Relaxed structures from a DFT study of the C vacancy at the threading edge (a-type) dislocation in SiC (P63mc)

They can include metastable forms and reference structures, such as a clean host or a free molecule. Learned potentials proposed many of the starting structures, and made any amorphous part.

The defect in the perfect supercell (C239Si240), relaxed in r2SCAN:
479
Lattice="15.3883 -15.992 0 15.3883 15.992 0 0 0 10.0766" pbc="T T T"
Si 6.149 -5.33 0.003
Si 24.627 -5.33 0.003
Si 4.603 -2.664 0.008
Si 7.684 -2.664 0
Si 23.092 -2.664 0
Si 26.173 -2.664 0.008
Si 3.045 0.007 0.003
Si 6.136 0 0
Si 24.64 0 0.001
Si 27.732 0.007 0.004
Si 13.847 2.661 0
Si 16.929 2.661 0
Si 12.308 5.325 0.002
Si 15.388 5.323 0.003
Si 18.468 5.325 0.002
Si 10.773 7.993 0.004
Si 13.849 7.988 0.008
Si 16.927 7.988 0.008
Si 20.003 7.993 0.004
Si 12.317 10.662 0.014
Si 15.388 10.653 0.018
Si 18.459 10.662 0.014
Si 13.86 13.346 0.033
Si 16.916 13.345 0.033
Si 15.388 -15.769 0.053
C 13.826 -13.278 1.841
C 16.949 -13.279 1.841
C 12.307 -10.644 1.869
C 15.388 -10.642 1.863
C 18.468 -10.645 1.87
C 7.693 -7.997 1.886
C 10.768 -7.988 1.879
C 13.847 -7.985 1.875
C 16.928 -7.985 1.875
C 20.008 -7.988 1.879
C 6.149 -5.332 1.893
C 9.226 -5.327 1.886
C 12.306 -5.325 1.882
C 15.388 -5.324 1.88
C 18.469 -5.325 1.882
C 21.549 -5.327 1.886
C 24.627 -5.332 1.893
C 4.595 -2.671 1.897
C 7.68 -2.665 1.889
C 10.763 -2.663 1.886
C 13.846 -2.663 1.884
C 16.93 -2.663 1.884
C 20.013 -2.663 1.886
C 23.096 -2.665 1.889
C 26.181 -2.671 1.897
C 2.942 -0.016 1.896
C 6.107 -0.005 1.889
C 9.212 -0.002 1.887
C 12.302 -0.001 1.887
C 15.388 -0.001 1.887
C 18.474 -0.001 1.887
C 21.564 -0.002 1.887
C 24.669 -0.005 1.889
C 27.834 -0.016 1.896
C 4.597 2.659 1.876
C 7.681 2.661 1.885
C 10.764 2.66 1.888
C 13.846 2.66 1.889
C 16.929 2.66 1.889
C 20.012 2.66 1.888
C 23.095 2.661 1.885
C 26.178 2.659 1.876
C 6.149 5.329 1.881
C 9.227 5.325 1.887
C 12.307 5.322 1.891
C 15.388 5.321 1.892
C 18.469 5.322 1.891
C 21.548 5.325 1.887
C 24.626 5.329 1.881
C 7.694 7.995 1.886
C 10.77 7.987 1.893
C 13.847 7.979 1.896
C 16.929 7.979 1.896
C 20.006 7.987 1.893
C 12.311 10.644 1.902
C 15.388 10.622 1.905
C 18.465 10.643 1.902
C 13.857 13.268 1.913
C 16.92 13.267 1.913
Si 15.387 -14.209 2.284
Si 13.85 -11.524 2.495
Si 16.925 -11.525 2.495
Si 9.234 -8.884 2.513
Si 12.308 -8.872 2.506
Si 15.388 -8.87 2.502
Si 18.468 -8.873 2.506
Si 21.541 -8.884 2.513
Si 7.69 -6.219 2.519
Si 10.767 -6.213 2.513
Si 13.848 -6.21 2.51
Si 16.928 -6.21 2.51
Si 20.009 -6.213 2.513
Si 23.086 -6.219 2.519
Si 6.143 -3.553 2.524
Si 9.224 -3.551 2.518
Si 21.552 -3.551 2.518
Si 24.633 -3.553 2.524
Si 12.306 -3.549 2.515
Si 15.388 -3.549 2.514
Si 18.471 -3.549 2.515
Si 4.549 -0.896 2.523
Si 7.665 -0.89 2.52
Si 10.759 -0.888 2.517
Si 13.845 -0.887 2.517
Si 16.931 -0.887 2.517
Si 20.017 -0.888 2.517
Si 23.111 -0.89 2.52
Si 26.227 -0.896 2.523
Si 3.046 1.772 2.502
Si 6.136 1.774 2.513
Si 9.221 1.774 2.517
Si 12.305 1.774 2.519
Si 15.388 1.774 2.519
Si 18.471 1.774 2.519
Si 21.555 1.774 2.517
Si 24.64 1.774 2.513
Si 27.729 1.772 2.502
Si 4.606 4.441 2.507
Si 7.686 4.438 2.515
Si 10.766 4.436 2.52
Si 13.847 4.435 2.522
Si 16.929 4.435 2.522
Si 20.01 4.436 2.52
Si 23.09 4.438 2.515
Si 26.17 4.441 2.507
Si 9.23 7.102 2.52
Si 12.307 7.096 2.524
Si 15.388 7.095 2.526
Si 18.469 7.096 2.524
Si 21.546 7.102 2.52
Si 13.846 9.75 2.533
Si 16.93 9.75 2.533
Si 10.772 9.762 2.527
Si 20.005 9.762 2.527
Si 12.315 12.416 2.541
Si 15.388 12.381 2.542
Si 18.462 12.415 2.541
Si 1.375 -0.996 2.608
Si 29.401 -0.995 2.609
C 15.388 -14.272 4.288
C 13.854 -11.549 4.386
C 16.922 -11.549 4.386
C 9.234 -8.884 4.408
C 12.311 -8.88 4.4
C 15.388 -8.877 4.397
C 18.465 -8.88 4.4
C 21.542 -8.884 4.408
C 7.691 -6.22 4.414
C 10.769 -6.215 4.408
C 13.848 -6.212 4.404
C 16.928 -6.212 4.404
C 20.007 -6.215 4.408
C 23.085 -6.219 4.414
C 6.146 -3.556 4.419
C 9.226 -3.552 4.413
C 21.55 -3.552 4.413
C 24.63 -3.556 4.419
C 12.306 -3.549 4.41
C 15.388 -3.548 4.409
C 18.47 -3.549 4.41
C 4.602 -0.894 4.414
C 7.682 -0.889 4.414
C 10.764 -0.887 4.412
C 13.847 -0.886 4.411
C 16.929 -0.886 4.411
C 20.012 -0.887 4.412
C 23.094 -0.889 4.414
C 26.174 -0.894 4.414
C 3.072 1.768 4.395
C 6.147 1.775 4.407
C 9.226 1.775 4.412
C 12.306 1.775 4.413
C 15.388 1.775 4.414
C 18.47 1.775 4.413
C 21.55 1.775 4.412
C 24.629 1.775 4.407
C 27.703 1.768 4.395
C 4.611 4.441 4.402
C 7.689 4.44 4.41
C 10.768 4.438 4.414
C 13.848 4.437 4.416
C 16.928 4.437 4.416
C 20.008 4.438 4.414
C 23.087 4.44 4.41
C 26.165 4.441 4.402
C 9.231 7.104 4.415
C 12.309 7.1 4.419
C 15.388 7.098 4.421
C 18.467 7.1 4.419
C 21.545 7.104 4.415
C 10.773 9.766 4.422
C 13.849 9.76 4.428
C 16.927 9.76 4.428
C 20.003 9.766 4.422
C 12.317 12.425 4.437
C 15.388 12.418 4.439
C 18.459 12.425 4.437
C 1.539 -0.921 4.473
C 29.237 -0.921 4.473
Si 13.863 -13.341 4.974
Si 16.913 -13.341 4.974
Si 12.315 -10.659 5.018
Si 15.388 -10.656 5.015
Si 18.461 -10.659 5.018
Si 7.694 -7.997 5.036
Si 10.772 -7.993 5.029
Si 13.849 -7.99 5.024
Si 16.927 -7.99 5.024
Si 20.004 -7.993 5.029
Si 6.151 -5.333 5.042
Si 9.229 -5.329 5.035
Si 12.308 -5.326 5.031
Si 15.388 -5.325 5.03
Si 18.468 -5.326 5.031
Si 21.547 -5.329 5.035
Si 24.625 -5.333 5.042
Si 4.607 -2.67 5.047
Si 7.685 -2.665 5.039
Si 10.766 -2.663 5.035
Si 13.847 -2.663 5.034
Si 16.929 -2.663 5.034
Si 20.01 -2.663 5.035
Si 23.091 -2.665 5.039
Si 26.169 -2.67 5.047
Si 3.073 -0.007 5.041
Si 6.142 -0.001 5.035
Si 9.223 -0.001 5.036
Si 12.306 -0.001 5.036
Si 15.388 -0.001 5.036
Si 18.47 -0.001 5.036
Si 21.553 -0.001 5.036
Si 24.634 -0.001 5.035
Si 27.703 -0.007 5.041
Si 4.608 2.662 5.025
Si 7.686 2.663 5.034
Si 10.766 2.662 5.037
Si 13.847 2.661 5.038
Si 16.929 2.661 5.038
Si 20.01 2.662 5.037
Si 23.09 2.663 5.034
Si 26.168 2.662 5.025
Si 6.15 5.33 5.03
Si 9.229 5.327 5.037
Si 12.308 5.324 5.04
Si 15.388 5.323 5.042
Si 18.468 5.324 5.04
Si 21.547 5.327 5.037
Si 24.626 5.33 5.03
Si 7.694 7.995 5.036
Si 10.771 7.989 5.043
Si 13.848 7.984 5.047
Si 16.928 7.984 5.047
Si 20.005 7.989 5.043
Si 15.388 15.978 5.042
Si 12.313 10.65 5.053
Si 15.388 10.644 5.058
Si 18.463 10.649 5.053
Si 13.856 13.304 5.082
Si 16.921 13.304 5.082
C 15.388 -15.972 6.928
C 13.858 -13.319 6.876
C 16.918 -13.319 6.876
C 12.312 -10.651 6.904
C 18.464 -10.651 6.904
C 15.388 -10.649 6.902
C 7.692 -7.996 6.925
C 10.77 -7.991 6.917
C 13.848 -7.987 6.913
C 16.927 -7.987 6.913
C 20.006 -7.991 6.917
C 6.15 -5.331 6.931
C 9.228 -5.328 6.924
C 12.308 -5.325 6.92
C 15.388 -5.324 6.918
C 18.468 -5.325 6.92
C 21.548 -5.328 6.924
C 24.626 -5.331 6.931
C 4.607 -2.665 6.936
C 7.686 -2.664 6.928
C 10.766 -2.663 6.924
C 13.847 -2.662 6.922
C 16.929 -2.662 6.922
C 20.01 -2.663 6.924
C 23.09 -2.664 6.928
C 26.169 -2.665 6.936
C 3.074 0.001 6.926
C 6.144 0 6.926
C 9.225 -0.001 6.925
C 12.306 -0.001 6.925
C 15.388 -0.001 6.925
C 18.47 -0.001 6.925
C 21.551 -0.001 6.925
C 24.632 0 6.926
C 27.702 0.001 6.926
C 4.611 2.664 6.914
C 7.688 2.664 6.923
C 10.767 2.662 6.926
C 13.848 2.662 6.927
C 16.928 2.662 6.927
C 20.009 2.662 6.926
C 23.088 2.664 6.923
C 26.165 2.664 6.914
C 6.153 5.331 6.919
C 9.23 5.328 6.925
C 12.309 5.325 6.929
C 15.388 5.324 6.93
C 18.467 5.325 6.929
C 21.545 5.328 6.925
C 24.623 5.331 6.919
C 7.695 7.996 6.925
C 10.773 7.993 6.931
C 13.849 7.988 6.935
C 16.927 7.988 6.935
C 20.003 7.993 6.931
C 12.317 10.659 6.942
C 15.388 10.653 6.946
C 18.459 10.658 6.942
C 13.863 13.328 6.973
C 16.913 13.328 6.973
Si 12.314 -12.429 7.522
Si 15.388 -12.428 7.52
Si 18.462 -12.429 7.522
Si 10.772 -9.767 7.545
Si 13.849 -9.764 7.538
Si 16.927 -9.764 7.538
Si 20.004 -9.767 7.545
Si 12.309 -7.102 7.548
Si 15.388 -7.101 7.546
Si 18.467 -7.102 7.548
Si 1.541 0.908 7.533
Si 29.235 0.908 7.533
Si 6.149 3.554 7.55
Si 24.627 3.554 7.55
Si 9.23 -7.105 7.553
Si 21.546 -7.105 7.553
Si 4.61 -4.443 7.566
Si 7.688 -4.441 7.558
Si 10.767 -4.44 7.554
Si 13.848 -4.439 7.551
Si 16.928 -4.439 7.551
Si 20.009 -4.44 7.554
Si 23.088 -4.441 7.558
Si 26.166 -4.443 7.566
Si 3.071 -1.773 7.572
Si 6.146 -1.776 7.561
Si 9.226 -1.777 7.557
Si 12.306 -1.777 7.555
Si 15.388 -1.777 7.554
Si 18.469 -1.777 7.555
Si 21.55 -1.777 7.557
Si 24.63 -1.776 7.561
Si 27.706 -1.773 7.573
Si 4.606 0.89 7.559
Si 7.684 0.887 7.556
Si 10.765 0.886 7.556
Si 13.847 0.885 7.557
Si 16.929 0.885 7.557
Si 20.011 0.886 7.556
Si 23.092 0.887 7.556
Si 26.17 0.89 7.559
Si 12.307 3.549 7.558
Si 15.388 3.548 7.559
Si 18.468 3.549 7.558
Si 9.228 3.551 7.556
Si 21.548 3.551 7.556
Si 7.692 6.219 7.554
Si 10.77 6.215 7.56
Si 13.848 6.211 7.563
Si 16.927 6.211 7.563
Si 20.006 6.215 7.56
Si 23.084 6.219 7.554
Si 9.235 8.883 7.56
Si 12.313 8.88 7.567
Si 15.388 8.876 7.57
Si 18.463 8.88 7.567
Si 21.541 8.883 7.56
Si 13.856 11.547 7.585
Si 16.921 11.547 7.585
Si 15.388 14.256 7.612
C 12.298 -12.409 9.416
C 15.388 -12.418 9.419
C 18.477 -12.409 9.416
C 10.767 -9.761 9.439
C 13.847 -9.759 9.433
C 16.929 -9.759 9.433
C 20.009 -9.761 9.439
C 9.228 -7.102 9.447
C 12.307 -7.1 9.443
C 15.388 -7.099 9.441
C 18.469 -7.1 9.443
C 21.548 -7.102 9.447
C 10.766 -4.439 9.448
C 13.847 -4.438 9.446
C 16.929 -4.438 9.446
C 20.01 -4.439 9.448
C 12.306 -1.777 9.45
C 15.388 -1.777 9.449
C 18.47 -1.777 9.45
C 1.565 0.945 9.41
C 29.212 0.945 9.411
C 6.15 3.555 9.445
C 24.625 3.555 9.445
C 7.694 6.22 9.449
C 23.082 6.219 9.449
C 4.608 -4.441 9.461
C 7.686 -4.441 9.453
C 23.09 -4.441 9.453
C 26.168 -4.441 9.461
C 3.066 -1.77 9.466
C 6.143 -1.777 9.456
C 9.224 -1.777 9.451
C 21.552 -1.777 9.451
C 24.633 -1.777 9.456
C 27.71 -1.77 9.466
C 4.599 0.889 9.458
C 7.681 0.886 9.452
C 10.763 0.885 9.452
C 13.846 0.885 9.452
C 16.93 0.885 9.452
C 20.012 0.885 9.452
C 23.095 0.886 9.452
C 26.177 0.889 9.458
C 12.307 3.548 9.453
C 15.388 3.547 9.454
C 18.469 3.548 9.453
C 9.227 3.551 9.451
C 21.548 3.551 9.451
C 10.771 6.216 9.454
C 13.848 6.212 9.457
C 16.927 6.212 9.457
C 20.005 6.216 9.454
C 9.236 8.884 9.454
C 12.315 8.884 9.461
C 15.388 8.878 9.463
C 18.461 8.883 9.461
C 21.54 8.884 9.454
C 13.86 11.56 9.476
C 16.916 11.56 9.476
C 15.388 14.316 9.557
Si 13.828 -13.281 10.035
Si 16.948 -13.281 10.035
Si 12.306 -10.643 10.056
Si 15.388 -10.644 10.051
Si 18.47 -10.643 10.056
Si 7.692 -7.995 10.074
Si 10.768 -7.987 10.067
Si 13.848 -7.985 10.063
Si 16.928 -7.985 10.063
Si 20.008 -7.988 10.067
Si 9.227 -5.327 10.073
Si 12.307 -5.325 10.069
Si 15.388 -5.324 10.068
Si 18.469 -5.325 10.069
Si 21.549 -5.327 10.073
Si 10.765 -2.664 10.073
Si 13.847 -2.663 10.072
Si 16.929 -2.663 10.072
Si 20.011 -2.664 10.073
Si 9.221 -0.001 10.075
Si 12.305 -0.001 10.074
Si 15.388 -0.001 10.074
Si 18.471 -0.001 10.074
Si 21.555 -0.001 10.075
Si 4.608 2.671 10.064
Si 7.686 2.664 10.072
Si 10.766 2.662 10.075
Si 20.01 2.662 10.075
Si 23.09 2.664 10.072
Si 26.168 2.671 10.064
Si 6.152 5.333 10.068
Si 9.23 5.328 10.075
Si 21.546 5.328 10.075
Si 24.623 5.333 10.068
Si 7.695 7.997 10.074
